Relaxed structures from a DFT study of one Sb atom on free-standing monolayer 1H-MoS2 with Nb in place of one Mo

They can include metastable forms and reference structures, such as a clean host or a free molecule. Learned potentials proposed many of the starting structures, and made any amorphous part.

A slab (Mo26NbS54Sb), relaxed in r2SCAN+rVV10:
82
Lattice="14.2758 8.2421 0 -14.2758 8.2421 0 0 0 17" pbc="T T F"
S -1.627 15.513 5.735
S 1.625 15.513 5.735
S -0.001 1.845 5.771
S -4.76 4.556 5.763
S -1.597 4.572 5.758
S 1.595 4.572 5.758
S 4.758 4.556 5.763
S -9.508 7.298 5.761
S -6.345 7.299 5.759
S -3.177 7.308 5.76
S -0.001 7.305 5.762
S 3.175 7.308 5.76
S 6.343 7.299 5.759
S 9.506 7.298 5.761
S -7.932 10.048 5.761
S -4.766 10.046 5.758
S -1.589 10.047 5.759
S 1.587 10.047 5.759
S 4.763 10.046 5.758
S 7.93 10.048 5.761
S -11.095 10.05 5.764
S 11.093 10.05 5.764
S -6.35 12.794 5.759
S -3.184 12.783 5.758
S -0.001 12.791 5.764
S 3.181 12.783 5.758
S 6.348 12.794 5.759
Mo -1.623 2.757 7.319
Mo 1.621 2.757 7.319
Mo -6.346 5.47 7.318
Mo -3.179 5.484 7.321
Mo -0.001 5.476 7.318
Mo 3.177 5.484 7.321
Mo 6.344 5.47 7.318
Mo -11.086 8.216 7.319
Mo -7.926 8.215 7.317
Mo -4.764 8.218 7.317
Mo -1.59 8.22 7.317
Mo 1.588 8.22 7.317
Mo 4.761 8.218 7.317
Mo 7.924 8.215 7.317
Mo 11.084 8.216 7.319
Mo -9.512 10.966 7.321
Mo -6.348 10.963 7.317
Mo -3.181 10.957 7.316
Mo -0.001 10.96 7.316
Mo 3.179 10.957 7.316
Mo 6.346 10.963 7.317
Mo 9.51 10.966 7.321
Mo -4.766 13.706 7.317
Mo -1.602 13.69 7.318
Mo 1.6 13.69 7.318
Mo 4.763 13.706 7.317
Nb -0.001 16.415 7.31
S -0.001 1.841 8.834
S -4.765 4.559 8.876
S -1.597 4.579 8.879
S 1.595 4.579 8.879
S 4.762 4.559 8.876
S -9.506 7.296 8.874
S -6.345 7.3 8.875
S -3.178 7.313 8.876
S -0.001 7.308 8.874
S 3.176 7.313 8.876
S 6.343 7.3 8.875
S 9.504 7.296 8.874
S -11.09 10.047 8.875
S -7.927 10.047 8.875
S -4.765 10.047 8.874
S -1.589 10.048 8.873
S 1.587 10.048 8.873
S 4.763 10.047 8.874
S 7.925 10.047 8.875
S 11.087 10.047 8.875
S -6.348 12.793 8.875
S -3.185 12.781 8.875
S -0.001 12.788 8.869
S 3.183 12.781 8.875
S 6.346 12.793 8.875
S -1.628 15.51 8.894
S 1.626 15.51 8.894
Sb -0.002 2.081 11.265

A slab (Mo26NbS54Sb), relaxed in r2SCAN+rVV10:
82
Lattice="14.2758 8.2421 0 -14.2758 8.2421 0 0 0 17" pbc="T T F"
S 0.027 1.872 5.736
S -12.623 7.297 5.735
S -3.158 1.829 5.765
S -7.907 4.567 5.759
S -4.738 4.569 5.761
S -1.568 4.58 5.761
S 1.613 4.585 5.758
S 4.779 4.572 5.759
S -9.48 7.314 5.757
S -6.319 7.313 5.757
S -3.151 7.318 5.758
S 0.02 7.321 5.759
S 3.192 7.323 5.757
S 6.358 7.317 5.759
S 9.518 7.316 5.759
S -11.079 10.066 5.764
S -7.909 10.063 5.759
S -4.742 10.058 5.759
S -1.567 10.062 5.763
S 1.607 10.064 5.761
S 4.781 10.065 5.758
S 7.949 10.064 5.763
S -6.327 12.81 5.762
S -3.162 12.795 5.758
S 0.023 12.802 5.764
S 3.201 12.804 5.76
S -1.599 15.539 5.772
Mo -4.743 2.742 7.321
Mo -1.574 2.754 7.319
Mo 1.618 2.761 7.317
Mo -9.488 5.483 7.316
Mo -6.322 5.484 7.316
Mo -3.153 5.492 7.317
Mo 0.023 5.493 7.316
Mo 3.196 5.496 7.315
Mo 6.362 5.486 7.317
Mo -11.057 8.23 7.317
Mo -7.9 8.23 7.315
Mo -4.737 8.229 7.316
Mo -1.566 8.232 7.317
Mo 1.607 8.235 7.316
Mo 4.776 8.235 7.316
Mo 7.936 8.23 7.321
Mo 11.076 8.246 7.32
Nb -14.217 8.255 7.31
Mo -9.493 10.982 7.316
Mo -6.325 10.976 7.317
Mo -3.161 10.968 7.32
Mo 0.022 10.974 7.321
Mo 3.198 10.976 7.317
Mo 6.364 10.98 7.318
Mo -4.743 13.724 7.319
Mo -1.578 13.679 7.32
Mo 1.617 13.712 7.319
S -1.596 15.54 8.836
S -3.158 1.836 8.876
S 0.029 1.874 8.894
S -7.907 4.569 8.874
S -4.739 4.575 8.875
S -1.567 4.582 8.874
S 1.614 4.587 8.874
S 4.778 4.571 8.872
S -12.62 7.297 8.894
S -9.478 7.314 8.874
S -6.32 7.313 8.874
S -3.152 7.318 8.875
S 0.021 7.32 8.874
S 3.192 7.322 8.874
S 6.353 7.315 8.875
S 9.51 7.313 8.879
S -11.076 10.068 8.869
S -7.91 10.062 8.872
S -4.746 10.054 8.875
S -1.568 10.057 8.876
S 1.611 10.061 8.874
S 4.78 10.064 8.875
S 7.944 10.066 8.876
S -6.331 12.808 8.873
S -3.168 12.79 8.879
S 0.03 12.799 8.875
S 3.203 12.804 8.874
Sb -1.817 15.409 11.265

A slab (Mo26NbS54Sb), relaxed in r2SCAN+rVV10:
82
Lattice="14.2758 8.2421 0 -14.2758 8.2421 0 0 0 17" pbc="T T F"
S 12.663 7.807 6.668
S 3.142 1.866 6.939
S -3.2 2 6.931
S 0.027 2.06 6.903
S -4.774 4.647 6.932
S 4.759 4.58 6.931
S 7.874 4.554 6.936
S -1.592 4.687 6.933
S 1.606 4.671 6.93
S -12.647 7.339 6.933
S -9.538 7.322 6.937
S -6.419 7.288 6.927
S 3.252 7.303 6.927
S 6.382 7.326 6.94
S -3.188 7.369 6.939
S 0.01 7.375 6.941
S -5.008 9.935 6.852
S 1.824 9.944 6.855
S -8.032 10.053 6.928
S 4.856 10.058 6.927
S 7.962 10.1 6.933
S -3.372 12.636 6.924
S 0.179 12.63 6.918
S 3.216 12.801 6.939
S 6.341 12.815 6.931
S 9.521 7.341 6.958
S -1.595 10.152 6.994
Nb 0.088 0.248 8.499
Mo -4.775 2.843 8.497
Mo 4.715 2.757 8.497
Mo -1.599 2.893 8.498
Mo 1.607 2.875 8.497
Mo -6.379 5.497 8.497
Mo 3.209 5.515 8.497
Mo 6.332 5.487 8.497
Mo 9.418 5.493 8.499
Mo -3.188 5.564 8.497
Mo 0.011 5.569 8.497
Mo -7.98 8.228 8.497
Mo -4.856 8.188 8.497
Mo 1.682 8.198 8.497
Mo 4.817 8.237 8.497
Mo -11.097 8.27 8.498
Mo -1.591 8.259 8.498
Mo 7.953 8.268 8.497
Mo 11.043 8.452 8.499
Mo -3.597 10.753 8.499
Mo 0.402 10.759 8.499
Mo -6.469 10.935 8.498
Mo 3.289 10.94 8.497
Mo 6.388 10.994 8.497
Mo -1.605 12.146 8.5
Mo 1.668 13.746 8.499
Mo 4.769 13.728 8.497
Sb -1.486 14.592 8.501
S 9.52 7.341 10.039
S -1.595 10.151 10.004
S 3.142 1.867 10.056
S -3.201 2.001 10.065
S 0.027 2.062 10.093
S -4.775 4.648 10.062
S 4.759 4.581 10.063
S 7.872 4.554 10.06
S -1.592 4.688 10.062
S 1.607 4.672 10.064
S -12.645 7.34 10.065
S -9.537 7.322 10.058
S -6.419 7.287 10.066
S 3.252 7.303 10.066
S 6.381 7.326 10.054
S -3.188 7.369 10.056
S 0.011 7.374 10.054
S -5.009 9.934 10.143
S 1.826 9.943 10.14
S -8.033 10.053 10.066
S 4.856 10.057 10.066
S 7.961 10.1 10.06
S -3.374 12.635 10.075
S 0.18 12.629 10.082
S 3.217 12.8 10.057
S 6.341 12.815 10.062
S 12.663 7.809 10.332

A slab (Mo26NbS54Sb), relaxed in r2SCAN+rVV10:
82
Lattice="14.2758 8.2421 0 -14.2758 8.2421 0 0 0 17" pbc="T T F"
S 3.178 1.835 5.636
S -3.193 1.86 5.609
S 0.012 1.869 5.578
S -7.934 4.586 5.614
S -4.768 4.596 5.613
S -1.588 4.586 5.621
S 1.598 4.587 5.619
S 4.773 4.581 5.631
S -12.651 7.318 5.577
S -9.504 7.334 5.619
S -6.345 7.338 5.619
S -3.174 7.333 5.613
S 0.005 7.321 5.614
S 3.182 7.321 5.619
S 6.349 7.324 5.629
S 9.515 7.329 5.649
S -7.923 10.086 5.631
S -4.759 10.08 5.629
S -1.589 10.067 5.623
S 1.596 10.058 5.612
S 4.763 10.069 5.613
S 7.923 10.075 5.623
S -3.171 12.819 5.649
S 0.014 12.789 5.609
S 3.177 12.816 5.62
S 7.953 4.592 5.653
S 12.636 7.296 5.681
Nb 0.02 0.012 7.129
Mo -4.773 2.771 7.175
Mo -1.621 2.751 7.174
Mo 1.588 2.767 7.181
Mo 4.767 2.753 7.188
Mo -9.513 5.5 7.174
Mo -6.35 5.506 7.172
Mo -3.178 5.508 7.17
Mo 0.006 5.497 7.175
Mo 3.18 5.497 7.182
Mo 6.35 5.5 7.194
Mo 9.532 5.504 7.215
Mo -11.086 8.235 7.18
Mo -7.925 8.248 7.182
Mo -4.757 8.245 7.179
Mo -1.582 8.234 7.173
Mo 1.593 8.233 7.172
Mo 4.761 8.243 7.179
Mo 7.918 8.251 7.189
Mo 11.069 8.329 7.209
Mo -6.338 10.992 7.194
Mo -3.171 10.974 7.189
Mo 0.013 10.966 7.175
Mo 3.181 10.979 7.17
Mo 6.339 10.997 7.173
Mo -1.529 13.664 7.209
Mo 1.572 13.706 7.174
S 3.174 1.833 8.733
S -0.015 1.858 8.741
S -7.932 4.586 8.73
S -4.767 4.602 8.729
S -1.591 4.589 8.725
S 1.59 4.59 8.739
S 4.761 4.581 8.746
S -9.505 7.325 8.739
S -6.343 7.33 8.735
S -3.169 7.327 8.732
S 0.005 7.323 8.73
S 3.176 7.327 8.735
S 6.337 7.333 8.747
S -7.928 10.075 8.746
S -4.757 10.064 8.747
S -1.577 10.051 8.735
S 1.602 10.055 8.729
S 4.761 10.077 8.732
S 7.916 10.093 8.735
S 3.178 12.813 8.725
S 1.602 15.543 8.741
S -3.197 1.903 8.763
S 7.934 4.581 8.755
S 9.488 7.356 8.767
S -3.161 12.782 8.767
S 0.049 12.765 8.762
Sb 12.574 7.259 9.219
S 12.529 7.233 11.423

A slab (Mo26NbS54Sb), relaxed in r2SCAN+rVV10:
82
Lattice="14.2758 8.2421 0 -14.2758 8.2421 0 0 0 17" pbc="T T F"
S 12.19 7.038 6.677
S 0.054 2.127 6.89
S -4.73 4.534 6.942
S 7.83 4.521 6.935
S -1.59 4.648 6.942
S 4.708 4.576 6.944
S 1.586 4.866 6.851
S -12.407 7.226 6.89
S -9.27 7.183 6.851
S -6.269 7.261 6.929
S -3.164 7.325 6.933
S 6.256 7.304 6.932
S 9.314 7.252 6.926
S -0.03 7.429 6.928
S 3.153 7.426 6.929
S -7.959 10.032 6.944
S -4.823 10.009 6.932
S 7.922 10.031 6.935
S -1.629 10.088 6.935
S 1.561 10.122 6.942
S 4.761 10.083 6.933
S -3.339 12.683 6.926
S 6.418 12.744 6.928
S 3.23 12.785 6.942
S 3.127 1.806 6.995
S 11.104 10.049 6.966
S -0.022 12.835 6.966
Nb 1.345 0.777 8.5
Mo 4.747 2.742 8.499
Mo -1.614 2.841 8.5
Mo 1.599 3.231 8.499
Mo -6.298 5.44 8.499
Mo 9.383 5.418 8.499
Mo -3.167 5.509 8.499
Mo 6.273 5.475 8.499
Mo -0.009 5.635 8.499
Mo 3.162 5.624 8.499
Sb 13.47 7.777 8.501
Mo -10.679 8.013 8.5
Mo 10.848 8.149 8.5
Mo -7.825 8.17 8.499
Mo -4.746 8.198 8.499
Mo 7.813 8.205 8.499
Mo -1.61 8.281 8.499
Mo 1.562 8.311 8.499
Mo 4.726 8.276 8.499
Mo -6.399 10.938 8.499
Mo -3.264 10.908 8.499
Mo 9.51 10.944 8.499
Mo -0.043 11.007 8.499
Mo 3.187 10.988 8.499
Mo 6.366 10.95 8.499
Mo -1.795 13.563 8.5
Mo 1.653 13.667 8.5
Mo 4.875 13.659 8.499
S 3.127 1.806 10.004
S 11.104 10.049 10.033
S -0.022 12.835 10.033
S 0.054 2.128 10.109
S -4.73 4.535 10.056
S 7.829 4.521 10.064
S -1.59 4.648 10.056
S 4.708 4.576 10.055
S 1.586 4.866 10.148
S -12.407 7.226 10.109
S -9.269 7.183 10.148
S -6.269 7.261 10.07
S -3.164 7.325 10.065
S 6.255 7.304 10.066
S 9.313 7.252 10.073
S -0.03 7.43 10.07
S 3.153 7.426 10.07
S -7.959 10.032 10.055
S -4.823 10.009 10.066
S 7.921 10.031 10.063
S -1.629 10.088 10.063
S 1.561 10.122 10.056
S 4.761 10.083 10.065
S -3.339 12.682 10.073
S 6.419 12.744 10.07
S 3.23 12.784 10.056
S 12.189 7.038 10.323

A slab (Mo26NbS54Sb), relaxed in r2SCAN+rVV10:
82
Lattice="14.2758 8.2421 0 -14.2758 8.2421 0 0 0 17" pbc="T T F"
S 0.021 2.343 6.167
S -1.905 15.277 6.312
S 3.245 1.923 6.537
S -1.651 4.744 6.544
S 10.982 10.112 6.517
S -4.803 4.609 6.607
S 4.777 4.601 6.646
S 1.62 4.722 6.568
S -9.384 7.226 6.562
S -6.308 7.321 6.628
S 9.377 7.29 6.598
S -3.193 7.385 6.628
S -0.002 7.394 6.634
S 7.861 10.071 6.635
S 7.894 4.571 6.658
S 6.301 7.323 6.663
S 3.177 7.373 6.658
S -7.924 10.086 6.652
S -4.784 10.079 6.661
S -1.599 10.085 6.676
S 1.595 10.084 6.705
S 4.744 10.076 6.69
S -3.238 12.753 6.65
S 6.318 12.803 6.682
S 0.055 12.789 6.764
S 3.13 12.805 6.781
S 1.674 15.479 7.039
Sb -0.594 0.413 7.36
Mo -1.659 2.888 8.026
Mo -10.842 8.353 8.046
Mo 1.611 2.872 8.074
Mo -0.015 5.542 8.144
Mo 10.982 8.22 8.081
Mo 9.477 11.001 8.141
Mo 4.74 2.772 8.194
Mo -6.345 5.5 8.2
Mo -3.207 5.545 8.157
Mo 3.179 5.533 8.187
Mo 6.328 5.5 8.226
Mo 9.472 5.49 8.202
Mo -7.874 8.225 8.177
Mo -4.766 8.25 8.21
Mo -1.607 8.248 8.208
Mo 1.582 8.245 8.229
Mo 4.752 8.243 8.239
Mo 7.887 8.24 8.201
Mo -6.362 10.994 8.221
Mo -3.213 10.973 8.231
Mo 6.337 10.98 8.237
Mo -1.626 13.639 8.193
Mo -0.022 10.946 8.266
Mo 3.198 10.953 8.283
Mo 4.771 13.725 8.259
Mo 1.596 13.589 8.469
Nb -13.14 8.208 9.282
S -3.162 1.837 9.614
S 12.658 7.33 9.646
S 3.049 1.789 9.741
S -0.025 2.105 9.728
S -4.755 4.571 9.726
S -1.62 4.613 9.675
S 1.577 4.611 9.695
S 9.505 7.341 9.73
S -9.486 7.368 9.731
S -7.954 10.064 9.746
S -7.899 4.58 9.79
S 4.733 4.579 9.769
S 7.911 4.581 9.781
S -6.334 7.321 9.767
S -3.189 7.325 9.759
S -0.021 7.313 9.755
S 3.163 7.318 9.784
S 6.339 7.323 9.788
S -1.634 10.037 9.796
S 1.58 10.033 9.821
S 4.79 10.042 9.822
S -4.79 10.068 9.787
S 7.951 10.077 9.756
S -0.135 12.712 9.845
S -3.217 12.818 9.773
S 3.279 12.719 9.886
S 1.509 14.869 10.833

A slab (Mo26NbS54Sb), relaxed in r2SCAN+rVV10:
82
Lattice="14.2758 8.2421 0 -14.2758 8.2421 0 0 0 17" pbc="T T F"
S -3.174 1.842 5.996
S 3.177 1.835 5.98
S -0.005 1.864 6.029
S -4.762 4.58 5.99
S -1.597 4.569 6.008
S 1.583 4.587 5.988
S 4.755 4.585 5.962
S 7.927 4.578 5.954
S -9.512 7.32 5.988
S -6.342 7.318 5.974
S -3.171 7.319 5.981
S -0.003 7.315 5.99
S 3.166 7.334 5.974
S 6.336 7.333 5.962
S 9.503 7.33 5.963
S 12.666 7.314 5.964
S -7.928 10.068 5.962
S -4.758 10.064 5.961
S -1.58 10.065 5.979
S 1.585 10.071 5.99
S 4.753 10.08 5.981
S 7.926 10.084 5.979
S -3.177 12.807 5.963
S 0.008 12.815 5.996
S 3.158 12.817 6.008
S 6.333 12.825 5.99
S 1.611 15.549 6.029
Mo 4.773 2.757 7.522
Mo -6.349 5.496 7.542
Mo 3.178 5.507 7.532
Mo 6.345 5.498 7.514
Mo 9.508 5.49 7.514
Mo -7.918 8.242 7.532
Mo -4.76 8.241 7.529
Mo -1.59 8.238 7.54
Mo 1.584 8.239 7.542
Mo 4.756 8.243 7.529
Mo 7.917 8.241 7.523
Mo 11.072 8.239 7.531
Mo -6.342 10.989 7.513
Mo -3.18 10.979 7.523
Mo -0.005 10.979 7.547
Mo 6.339 10.99 7.54
Mo 9.505 10.991 7.547
Mo -1.605 13.712 7.531
Mo -1.623 2.756 7.581
Mo 1.633 2.768 7.556
Mo -3.181 5.502 7.551
Mo -0.003 5.491 7.556
Nb 14.251 8.229 7.579
Mo -11.062 8.274 7.556
Mo 3.174 10.979 7.551
Mo 1.575 13.702 7.581
Mo 4.754 13.737 7.556
S 3.215 1.857 9.1
S -4.771 4.582 9.104
S -1.606 4.603 9.118
S 1.611 4.604 9.104
S 4.773 4.589 9.079
S 7.928 4.578 9.069
S -9.484 7.336 9.104
S -6.339 7.33 9.092
S -3.181 7.337 9.098
S -0.003 7.328 9.102
S 3.178 7.331 9.092
S 6.342 7.321 9.079
S 9.49 7.315 9.08
S 12.607 7.279 9.106
S -7.916 10.082 9.079
S -4.766 10.075 9.079
S -1.601 10.068 9.092
S 1.582 10.062 9.104
S 4.763 10.062 9.098
S 7.918 10.065 9.092
S 11.068 10.06 9.11
S -3.196 12.804 9.08
S -0.031 12.799 9.11
S 3.183 12.793 9.118
S 6.344 12.819 9.102
S 0.035 1.91 9.183
S -12.605 7.318 9.183
Sb 0.767 0.444 11.046

A slab (Mo26NbS54, net moment 1 μB), relaxed in r2SCAN+rVV10:
81
Lattice="14.2758 8.2421 0 -14.2758 8.2421 0 0 0 17" pbc="T T F"
S -0.001 1.858 6.939
S -4.755 4.554 6.945
S -1.592 4.58 6.945
S 1.589 4.58 6.945
S 4.753 4.554 6.945
S -9.494 7.291 6.946
S -6.338 7.296 6.943
S -3.173 7.311 6.942
S -0.001 7.316 6.943
S 3.171 7.311 6.942
S 6.335 7.296 6.943
S 9.492 7.291 6.946
S -7.934 10.044 6.945
S -4.768 10.044 6.943
S 4.766 10.044 6.943
S 7.932 10.044 6.945
S -1.59 10.052 6.945
S 1.588 10.052 6.945
S -6.359 12.788 6.943
S -3.193 12.78 6.946
S 3.19 12.78 6.946
S 6.356 12.788 6.943
S -1.633 15.517 6.938
S 1.631 15.517 6.938
S -11.105 10.048 6.951
S 11.102 10.048 6.95
S -0.001 12.795 6.95
Mo -1.593 2.753 8.499
Mo 1.59 2.753 8.499
Mo -6.338 5.466 8.501
Mo -3.176 5.484 8.5
Mo -0.001 5.489 8.5
Mo 3.174 5.484 8.5
Mo 6.336 5.466 8.501
Mo -11.074 8.207 8.5
Mo -7.918 8.211 8.501
Mo -4.76 8.217 8.501
Mo -1.588 8.225 8.5
Mo 1.586 8.225 8.5
Mo 4.757 8.217 8.501
Mo 7.916 8.211 8.501
Mo 11.071 8.207 8.5
Mo -9.522 10.962 8.5
Mo -6.353 10.959 8.501
Mo -3.186 10.955 8.501
Mo -0.001 10.967 8.501
Mo 3.184 10.955 8.501
Mo 6.35 10.959 8.501
Mo 9.52 10.962 8.5
Mo -4.776 13.701 8.501
Mo -1.608 13.691 8.5
Mo 1.606 13.691 8.5
Mo 4.774 13.701 8.501
Nb -0.001 16.455 8.5
S -11.105 10.048 10.049
S 11.103 10.048 10.049
S -0.001 1.858 10.06
S -4.755 4.553 10.056
S -1.591 4.579 10.054
S 1.589 4.579 10.054
S 4.752 4.553 10.056
S -9.494 7.291 10.055
S -6.338 7.296 10.059
S -3.173 7.311 10.058
S -0.001 7.316 10.058
S 3.171 7.311 10.058
S 6.335 7.296 10.059
S 9.492 7.291 10.055
S -7.935 10.044 10.056
S -4.768 10.043 10.059
S 4.766 10.043 10.059
S 7.932 10.044 10.056
S -1.59 10.052 10.056
S 1.588 10.052 10.056
S -6.359 12.788 10.058
S -3.192 12.78 10.055
S -0.001 12.795 10.051
S 3.19 12.78 10.055
S 6.356 12.788 10.058
S -1.633 15.517 10.062
S 1.63 15.517 10.062
